Relaxed surfaces of Rb2ZrTe3 (P21/c)

Miller indices refer to the conventional cell with roughly a = 9.8 Å, b = 14.4 Å, c = 7.0 Å, beta = 108.6°. A slab's termination, or an adsorbate's site, needn't be the most stable one. Unless it was free, the lattice is the bulk crystal's, which may come from another functional.

A (100) slab (16 Rb, 24 Te and 8 Zr atoms), relaxed in r2SCAN:
48
Lattice="7.0532 0 0 0 14.6366 0 0 0 36.2748" pbc="T T F"
Rb 0.755 9.102 8.232
Rb 4.281 12.853 8.232
Te 4.268 9.609 9.591
Te 0.742 12.346 9.591
Te 0.731 8.643 11.577
Te 4.257 13.312 11.577
Zr 5.836 10.929 11.662
Zr 2.309 11.026 11.662
Rb 1.147 0.812 12.084
Rb 4.674 6.506 12.084
Te 5.098 2.72 13.286
Te 1.571 4.599 13.286
Te 4.196 9.911 13.691
Te 0.669 12.044 13.691
Rb 1.403 7.843 15.077
Rb 4.93 14.112 15.077
Zr 3.491 3.635 15.41
Zr 7.017 3.683 15.41
Te 1.564 1.306 15.607
Te 5.091 6.013 15.607
Rb 5.037 9.288 17.187
Rb 1.51 12.667 17.187
Te 5.086 2.278 17.387
Te 1.559 5.04 17.387
Te 1.487 9.597 18.888
Te 5.013 12.358 18.888
Rb 1.536 1.97 19.088
Rb 5.063 5.349 19.088
Te 5.008 8.624 20.667
Te 1.482 13.331 20.667
Zr 3.082 10.953 20.865
Zr 6.609 11.001 20.865
Rb 5.17 0.525 21.198
Rb 1.643 6.793 21.198
Te 2.377 2.593 22.584
Te 5.903 4.726 22.584
Te 1.475 10.038 22.989
Te 5.002 11.917 22.989
Rb 5.425 8.13 24.191
Rb 1.899 13.825 24.191
Zr 0.737 3.61 24.613
Zr 4.264 3.708 24.613
Te 5.842 1.325 24.698
Te 2.316 5.994 24.698
Te 2.304 2.29 26.683
Te 5.831 5.028 26.683
Rb 5.818 1.783 28.043
Rb 2.292 5.535 28.043

A (021) slab (24 Rb, 36 Te and 12 Zr atoms), relaxed in r2SCAN with the first 28 atoms held:
72
Lattice="9.6548 0 0 4.0401 19.9224 0 0 0 29.9827" pbc="T T F"
Rb 5.671 9.67 12.103
Te 3.504 17.056 12.056
Rb 1.964 7.252 12.915
Te 8.171 19.788 12.962
Zr 4.431 2.685 13.396
Te 10.47 14.423 13.523
Te 5.141 5.608 13.666
Rb 6.681 16.438 13.754
Rb 8.489 4.442 13.958
Te 4.708 13.278 14.038
Te 9.46 10.06 14.094
Zr 11.848 11.97 14.128
Rb 11.519 19.589 14.148
Te 1.916 2.7 14.707
Te 3.698 9.638 15.276
Rb 7.79 12.671 15.834
Zr 3.421 0.367 15.855
Te 5.809 2.277 15.889
Te 4.946 18.982 15.944
Rb 6.78 7.896 16.024
Rb 12.628 15.821 16.229
Te 10.129 6.729 16.317
Te 8.839 17.837 16.46
Zr 10.838 9.652 16.587
Te 11.139 12.472 17.021
Rb 3.651 5.086 17.068
Rb 9.598 2.667 17.88
Te 6.151 15.203 17.927
Te 7.325 9.658 7.735
Te 6.142 4.681 7.899
Rb 4.597 12.044 8.087
Te 12.193 19.208 8.695
Rb 4.866 1.032 8.754
Zr 6.496 7.278 8.791
Rb 9.229 3.241 8.889
Te 11.895 14.736 8.9
Te 6.571 17.959 8.859
Rb 10.499 8.76 9.043
Zr 4.045 17.024 9.319
Te 4.025 7.433 9.932
Rb 9.03 12.741 10.461
Te 5.911 14.423 10.49
Rb 9.67 17.116 10.593
Te 2.922 3.577 10.865
Zr 5.41 4.861 10.902
Te 8.029 6.681 10.992
Te 2.524 11.333 11.287
Rb 0.969 0.422 11.484
Te 6.825 2.483 11.529
Zr 3.365 14.207 11.558
Zr 6.289 18.053 18.425
Te 8.444 9.854 18.454
Rb 4.646 11.916 18.498
Te 3.091 1.004 18.696
Te 7.241 5.657 18.99
Zr 9.86 7.477 19.081
Te 2.693 8.761 19.117
Rb 9.639 15.144 19.39
Te 3.744 17.837 19.493
Rb 10.279 19.518 19.521
Te 1.59 4.904 20.05
Zr 5.61 15.236 20.663
Rb 4.771 3.578 20.939
Rb 6.041 9.096 21.094
Te 3.084 14.301 21.124
Te 7.415 17.524 21.082
Zr 8.773 5.06 21.192
Rb 10.403 11.306 21.229
Te 7.117 13.052 21.287
Rb 1.018 0.294 21.895
Te 9.127 7.657 22.084
Te 7.944 2.679 22.247
